Relaxed structures from a DFT study of SiF4 adsorbed on Si(100)-(2×1), with one NH2 and one H on each dimer, and every NH2 on the same side of the row

They can include metastable forms and reference structures, such as a clean host or a free molecule. Learned potentials proposed many of the starting structures, and made any amorphous part.

A slab (F4H28N4Si57), relaxed in r2SCAN+rVV10 with the first 32 atoms held:
93
Lattice="10.8715 0 0 0 10.8715 0 0 0 28" pbc="T T F"
H 0.806 0.806 5.006
H 6.239 0.804 5
H 1.912 1.912 5.006
H 7.35 1.914 5
H 3.524 3.524 5.006
H 8.957 3.522 5
H 4.63 4.63 5.006
H 10.068 4.632 5
H 0.804 6.239 5
H 6.242 6.242 5.006
H 7.348 7.348 5.006
H 1.914 7.35 5
H 3.522 8.957 5
H 8.959 8.959 5.006
H 4.632 10.068 5
H 10.066 10.066 5.006
Si 0 0 5.928
Si 5.436 0 5.928
Si 2.718 2.718 5.928
Si 8.154 2.718 5.928
Si 0 5.436 5.928
Si 5.436 5.436 5.928
Si 2.718 8.154 5.928
Si 8.154 8.154 5.928
Si 4.077 1.359 7.287
Si 9.513 1.359 7.287
Si 1.359 4.077 7.287
Si 6.795 4.077 7.287
Si 4.077 6.795 7.287
Si 9.513 6.795 7.287
Si 1.359 9.513 7.287
Si 6.795 9.513 7.287
Si 8.13 0.025 8.64
Si 5.455 2.695 8.644
Si 10.85 2.74 8.643
Si 8.175 5.419 8.649
Si 2.693 5.458 8.64
Si 0.019 8.129 8.644
Si 5.416 8.175 8.644
Si 2.746 10.849 8.645
Si 1.364 1.363 9.919
Si 4.072 4.079 9.919
Si 6.796 6.802 9.932
Si 9.502 9.509 9.916
Si 6.796 1.358 10.078
Si 9.517 4.077 10.082
Si 1.355 6.787 10.078
Si 4.086 9.513 10.082
Si 2.716 2.722 11.249
Si 5.437 5.427 11.235
Si 0.008 10.859 11.22
Si 8.148 8.169 11.259
Si 8.154 2.719 11.474
Si 0.001 5.43 11.49
Si 2.73 8.135 11.461
Si 5.459 10.862 11.485
Si 9.58 1.268 12.702
Si 4.033 1.437 12.709
Si 6.726 4.145 12.725
Si 4.138 6.703 12.719
Si 9.438 6.863 12.725
Si 1.293 9.557 12.696
Si 1.44 4.016 12.761
Si 6.873 9.449 12.78
Si 2.239 0.478 13.882
Si 0.524 2.165 13.888
Si 4.945 3.222 13.946
Si 7.63 5.956 13.919
Si 10.387 8.636 13.934
Si 3.228 4.922 14.004
Si 5.912 7.627 13.962
Si 8.714 10.368 13.988
H 2.561 0.143 15.309
H 5.323 2.828 15.338
H 7.949 5.65 15.336
H 10.774 8.274 15.333
N 8.59 0.034 15.644
N 2.763 5.218 15.642
N 5.444 7.821 15.628
N 0.117 2.373 15.668
F 8.597 3.027 15.698
F 10.655 4.844 15.704
H 8.054 0.875 15.819
H 1.817 5.525 15.821
H 4.755 8.52 15.867
H 10.574 1.483 15.966
H 0.994 2.455 16.183
H 3.422 5.715 16.225
H 6.161 7.78 16.338
H 8.382 10.212 16.35
Si 9.792 3.745 16.502
F 8.847 4.821 17.246
F 10.334 3.113 17.872

A slab (F4H28N4Si57), relaxed in r2SCAN+rVV10 with the first 32 atoms held:
93
Lattice="10.8715 0 0 0 10.8715 0 0 0 28" pbc="T T F"
H 0.806 0.806 5.006
H 6.239 0.804 5
H 1.912 1.912 5.006
H 7.35 1.914 5
H 3.524 3.524 5.006
H 8.957 3.522 5
H 4.63 4.63 5.006
H 10.068 4.632 5
H 0.804 6.239 5
H 6.242 6.242 5.006
H 7.348 7.348 5.006
H 1.914 7.35 5
H 3.522 8.957 5
H 8.959 8.959 5.006
H 4.632 10.068 5
H 10.066 10.066 5.006
Si 0 0 5.928
Si 5.436 0 5.928
Si 2.718 2.718 5.928
Si 8.154 2.718 5.928
Si 0 5.436 5.928
Si 5.436 5.436 5.928
Si 2.718 8.154 5.928
Si 8.154 8.154 5.928
Si 4.077 1.359 7.287
Si 9.513 1.359 7.287
Si 1.359 4.077 7.287
Si 6.795 4.077 7.287
Si 4.077 6.795 7.287
Si 9.513 6.795 7.287
Si 1.359 9.513 7.287
Si 6.795 9.513 7.287
Si 8.13 0.026 8.639
Si 5.451 2.7 8.645
Si 10.85 2.741 8.644
Si 8.177 5.417 8.649
Si 2.693 5.457 8.642
Si 0.023 8.125 8.642
Si 5.416 8.175 8.643
Si 2.744 10.85 8.645
Si 1.366 1.366 9.921
Si 4.07 4.082 9.928
Si 6.795 6.798 9.929
Si 9.508 9.508 9.908
Si 6.797 1.366 10.074
Si 9.521 4.08 10.085
Si 1.353 6.783 10.082
Si 4.08 9.509 10.08
Si 5.437 5.432 11.243
Si 8.158 8.161 11.245
Si 0.01 10.855 11.214
Si 2.707 2.731 11.259
Si 8.155 2.726 11.474
Si 0.003 5.427 11.505
Si 2.728 8.128 11.466
Si 5.454 10.868 11.469
Si 9.583 1.268 12.688
Si 4.03 1.435 12.705
Si 6.739 4.161 12.733
Si 4.153 6.718 12.733
Si 9.432 6.864 12.732
Si 6.885 9.461 12.739
Si 1.289 9.553 12.695
Si 1.445 4.022 12.793
Si 2.241 0.47 13.879
Si 0.522 2.151 13.891
Si 4.959 3.213 13.937
Si 7.619 5.977 13.942
Si 10.378 8.645 13.937
Si 3.269 4.93 14.014
Si 5.931 7.691 13.96
Si 8.703 10.376 13.975
H 2.566 0.138 15.306
H 5.322 2.824 15.338
H 10.765 8.287 15.336
H 7.955 5.659 15.352
N 8.531 0.051 15.624
N 5.626 8.198 15.593
N 0.062 2.282 15.666
F 8.603 3.075 15.689
N 2.996 5.334 15.679
H 5.157 9.086 15.714
H 7.999 0.901 15.766
F 10.778 4.772 15.767
H 10.421 1.418 15.888
H 2.092 5.698 15.949
H 0.913 2.238 16.225
H 5.205 7.515 16.21
H 8.242 10.226 16.301
H 3.34 4.7 16.386
Si 9.826 3.716 16.519
F 8.927 4.828 17.263
F 10.328 3.041 17.884

A slab (F4H28N4Si57), relaxed in r2SCAN+rVV10 with the first 32 atoms held:
93
Lattice="10.8715 0 0 0 10.8715 0 0 0 28" pbc="T T F"
H 0.806 0.806 5.006
H 6.239 0.804 5
H 1.912 1.912 5.006
H 7.35 1.914 5
H 3.524 3.524 5.006
H 8.957 3.522 5
H 4.63 4.63 5.006
H 10.068 4.632 5
H 0.804 6.239 5
H 6.242 6.242 5.006
H 7.348 7.348 5.006
H 1.914 7.35 5
H 3.522 8.957 5
H 8.959 8.959 5.006
H 4.632 10.068 5
H 10.066 10.066 5.006
Si 0 0 5.928
Si 5.436 0 5.928
Si 2.718 2.718 5.928
Si 8.154 2.718 5.928
Si 0 5.436 5.928
Si 5.436 5.436 5.928
Si 2.718 8.154 5.928
Si 8.154 8.154 5.928
Si 4.077 1.359 7.287
Si 9.513 1.359 7.287
Si 1.359 4.077 7.287
Si 6.795 4.077 7.287
Si 4.077 6.795 7.287
Si 9.513 6.795 7.287
Si 1.359 9.513 7.287
Si 6.795 9.513 7.287
Si 8.131 0.021 8.645
Si 5.459 2.695 8.643
Si 10.848 2.744 8.643
Si 8.177 5.414 8.644
Si 2.693 5.459 8.643
Si 0.021 8.132 8.644
Si 5.417 8.177 8.644
Si 2.741 10.85 8.643
Si 1.36 1.364 9.916
Si 4.075 4.076 9.915
Si 6.8 6.797 9.924
Si 9.511 9.511 9.925
Si 6.795 1.359 10.082
Si 9.512 4.078 10.084
Si 1.354 6.793 10.081
Si 4.081 9.515 10.08
Si 0 0.007 11.23
Si 2.722 2.716 11.238
Si 5.436 5.433 11.229
Si 8.162 8.148 11.254
Si 8.159 2.712 11.481
Si 0.004 5.428 11.488
Si 2.725 8.147 11.469
Si 5.445 10.865 11.485
Si 9.605 1.298 12.733
Si 4.01 1.429 12.726
Si 1.452 4.011 12.73
Si 6.719 4.146 12.715
Si 4.165 6.73 12.719
Si 9.447 6.856 12.75
Si 6.888 9.449 12.741
Si 1.299 9.591 12.7
Si 2.21 0.505 13.933
Si 4.926 3.229 13.937
Si 7.624 5.94 13.939
Si 10.383 8.675 13.919
Si 0.525 2.237 13.976
Si 3.239 4.959 13.969
Si 5.94 7.676 13.973
Si 8.685 10.39 13.979
H 2.585 0.112 15.33
H 5.313 2.854 15.335
H 7.962 5.517 15.336
H 10.835 8.346 15.31
N 0.227 2.728 15.618
N 2.931 5.46 15.611
N 5.594 8.162 15.608
N 8.402 10.862 15.632
H 2.396 6.314 15.715
H 5.122 9.049 15.724
H 7.871 0.841 15.771
H 10.657 3.629 15.751
H 10.66 2.043 16.221
H 2.528 4.752 16.214
H 5.146 7.468 16.195
H 8.037 10.139 16.241
F 10.473 5.876 16.349
F 8.74 7.733 16.859
Si 9.823 6.78 17.45
F 0.076 7.619 18.131
F 9.155 5.852 18.512

A slab (H28N4Si56), relaxed in r2SCAN+rVV10 with the first 32 atoms held:
88
Lattice="10.8715 0 0 0 10.8715 0 0 0 28" pbc="T T F"
H 0.806 0.806 5.006
H 6.239 0.804 5
H 1.912 1.912 5.006
H 7.35 1.914 5
H 3.524 3.524 5.006
H 8.957 3.522 5
H 4.63 4.63 5.006
H 10.068 4.632 5
H 0.804 6.239 5
H 6.242 6.242 5.006
H 7.348 7.348 5.006
H 1.914 7.35 5
H 3.522 8.957 5
H 8.959 8.959 5.006
H 4.632 10.068 5
H 10.066 10.066 5.006
Si 0 0 5.928
Si 5.436 0 5.928
Si 2.718 2.718 5.928
Si 8.154 2.718 5.928
Si 0 5.436 5.928
Si 5.436 5.436 5.928
Si 2.718 8.154 5.928
Si 8.154 8.154 5.928
Si 4.077 1.359 7.287
Si 9.513 1.359 7.287
Si 1.359 4.077 7.287
Si 6.795 4.077 7.287
Si 4.077 6.795 7.287
Si 9.513 6.795 7.287
Si 1.359 9.513 7.287
Si 6.795 9.513 7.287
Si 8.131 0.023 8.644
Si 5.458 2.694 8.642
Si 10.848 2.742 8.644
Si 8.175 5.417 8.644
Si 2.695 5.458 8.643
Si 0.02 8.132 8.644
Si 5.413 8.178 8.645
Si 2.744 10.848 8.642
Si 1.362 1.359 9.916
Si 4.077 4.075 9.917
Si 6.796 6.799 9.925
Si 9.508 9.511 9.923
Si 6.792 1.356 10.082
Si 9.511 4.08 10.081
Si 1.358 6.796 10.079
Si 4.08 9.516 10.084
Si 2.725 2.711 11.236
Si 5.44 5.429 11.233
Si 0.01 10.863 11.23
Si 8.149 8.16 11.253
Si 8.153 2.715 11.476
Si 0.002 5.436 11.48
Si 2.724 8.148 11.475
Si 5.448 10.863 11.49
Si 9.595 1.286 12.706
Si 4.01 1.426 12.726
Si 1.431 3.995 12.717
Si 6.722 4.144 12.727
Si 4.144 6.706 12.716
Si 9.441 6.866 12.731
Si 1.298 9.583 12.722
Si 6.868 9.437 12.763
Si 2.204 0.517 13.928
Si 4.923 3.229 13.94
Si 7.649 5.937 13.942
Si 10.371 8.664 13.937
Si 0.48 2.232 13.959
Si 3.199 4.925 13.964
Si 5.921 7.619 13.968
Si 8.682 10.39 13.966
H 2.581 0.134 15.328
H 5.302 2.852 15.34
H 8.014 5.571 15.348
H 10.744 8.292 15.341
N 10.811 2.751 15.52
N 8.442 0.066 15.611
N 2.674 5.248 15.597
N 5.406 7.855 15.623
H 7.785 0.826 15.738
H 1.799 5.752 15.68
H 4.655 8.516 15.778
H 10.277 2.078 16.057
H 0.611 3.229 16.106
H 3.362 5.694 16.193
H 6.125 7.999 16.319
H 8.271 10.234 16.317
